Relaxed structures: Pa-3 PdSb2(100) on Fm-3m ThSe(100)

2 cells of PdSb2(100) on 5 of ThSe(100), with [01-1] along [01-3]; the film is strained by +2.0% and +2.0% in the plane and −1.6% along its normal. The learned potential PET-MAD placed the film on the substrate, for up to three pairs of terminations. DFT then relaxed up to 6 Å on each side of the interface, with the rest of the substrate held and the rest of the film rigid, and the same atoms of each slab alone.

The interface (16 Pd, 32 Sb, 20 Se and 20 Th atoms), relaxed in r2SCAN+rVV10:
88
Lattice="4.1905 8.3811 0 -8.3811 4.1905 0 0 0 36" pbc="T T F"
Se -4.171 4.12 6.577
Se 0.02 4.12 6.577
Se -4.171 8.31 6.577
Se 0.02 8.31 6.577
Se -4.171 12.501 6.577
Th -2.075 2.022 7.184
Th -6.266 6.213 7.184
Th -2.075 6.213 7.184
Th 2.115 6.213 7.184
Th -2.075 10.403 7.184
Th -4.18 4.158 9.672
Th 0.011 4.158 9.672
Th -4.18 8.348 9.672
Th 0.011 8.348 9.672
Th -4.18 12.539 9.672
Se -2.083 2.063 10.038
Se -6.274 6.253 10.038
Se -2.083 6.253 10.038
Se 2.107 6.253 10.038
Se -2.083 10.444 10.038
Se -4.126 4.139 12.67
Se 0.008 0.051 12.849
Se -0.016 4.163 12.814
Se -0.137 8.38 12.805
Th -6.179 6.222 12.903
Th -2.186 6.282 12.876
Th 2.034 6.415 12.931
Se -4.21 8.479 12.899
Th -2.177 2.005 13.005
Th -2.075 10.588 12.988
Th -4.326 4.303 15.661
Se -2.054 6.283 15.737
Se -6.45 6.498 15.735
Se 2.073 6.003 15.81
Th 0.065 8.492 15.913
Se -2.073 2.398 15.955
Th 4.027 8.433 15.972
Se -2.236 10.487 15.983
Th -4.225 8.278 16.835
Th -0.101 4.345 17.181
Sb -4.262 5.564 18.625
Sb 1.934 7.903 18.568
Sb 0.507 1.72 18.735
Sb -1.529 7.986 18.688
Pd -5.932 7.661 19.268
Pd -3.91 11.778 19.349
Pd -1.693 5.426 19.387
Pd 0.278 9.738 19.475
Sb 0.948 5.57 20.037
Sb -3.87 9.219 20.021
Sb -1.807 2.85 20.051
Sb -5.506 3.401 20.064
Sb -3.04 6.028 21.814
Sb -6.657 6.521 21.793
Sb 3.283 8.131 21.797
Sb -0.384 8.591 21.837
Pd -0.87 2.364 22.564
Pd -5.081 4.438 22.565
Pd 1.243 6.534 22.559
Pd -2.983 8.649 22.551
Sb -3.481 2.38 23.299
Sb -0.866 4.979 23.29
Sb -5.573 8.644 23.317
Sb -2.961 11.261 23.309
Sb 0.204 1.826 24.973
Sb -4.529 5.531 24.977
Sb 1.757 7.627 24.977
Sb -1.891 8.112 24.973
Pd -1.929 5.537 25.704
Pd -6.105 7.573 25.701
Pd 0.181 9.668 25.701
Pd -4.024 11.823 25.704
Sb -2.033 2.956 26.482
Sb -5.639 3.289 26.491
Sb 0.647 5.385 26.491
Sb -4.128 9.242 26.482
Sb -2.521 6.226 28.265
Sb -6.165 6.657 28.266
Sb 3.765 8.321 28.265
Sb 0.12 8.752 28.266
Pd -0.377 2.549 28.616
Pd -4.545 4.606 28.621
Pd 1.741 6.701 28.621
Pd -2.472 8.835 28.616
Sb -2.859 2.74 29.437
Sb -0.137 5.057 29.443
Sb -4.954 9.026 29.437
Sb -2.232 11.343 29.443

The strained slab of Pa-3 PdSb2(100) alone (16 Pd and 32 Sb atoms), relaxed in r2SCAN+rVV10:
48
Lattice="4.1905 8.3811 0 -8.3811 4.1905 0 0 0 24" pbc="T T F"
Sb -3.827 5.949 6.73
Sb -7.39 6.163 6.73
Sb 2.458 8.045 6.73
Sb -1.105 8.258 6.73
Pd -1.336 5.751 7.554
Pd -5.517 7.817 7.553
Pd 0.769 9.912 7.553
Pd -3.431 12.037 7.554
Sb -1.373 3.137 7.894
Sb -5.019 3.6 7.895
Sb 1.266 5.695 7.896
Sb -3.469 9.423 7.894
Sb -3.04 6.129 9.673
Sb -6.652 6.491 9.672
Sb 3.246 8.225 9.673
Sb -0.366 8.586 9.672
Pd -0.84 2.455 10.434
Pd -5.002 4.465 10.435
Pd 1.283 6.56 10.435
Pd -2.936 8.741 10.434
Sb -3.441 2.417 11.139
Sb -0.82 5.03 11.139
Sb -5.537 8.703 11.139
Sb -2.915 11.316 11.139
Sb 0.23 1.868 12.838
Sb -4.502 5.573 12.842
Sb 1.784 7.669 12.842
Sb -1.865 8.154 12.838
Pd -1.902 5.579 13.57
Pd -6.078 7.615 13.567
Pd 0.208 9.71 13.567
Pd -3.998 11.865 13.57
Sb -2.007 2.998 14.348
Sb -4.102 9.284 14.348
Sb -5.612 3.331 14.356
Sb 0.674 5.427 14.356
Sb -2.494 6.268 16.13
Sb -6.139 6.699 16.131
Sb 3.792 8.363 16.13
Sb 0.147 8.794 16.131
Pd -0.35 2.591 16.482
Pd -4.519 4.648 16.487
Pd 1.767 6.743 16.487
Pd -2.445 8.877 16.482
Sb -2.832 2.782 17.303
Sb -0.11 5.099 17.309
Sb -4.928 9.068 17.303
Sb -2.205 11.385 17.309
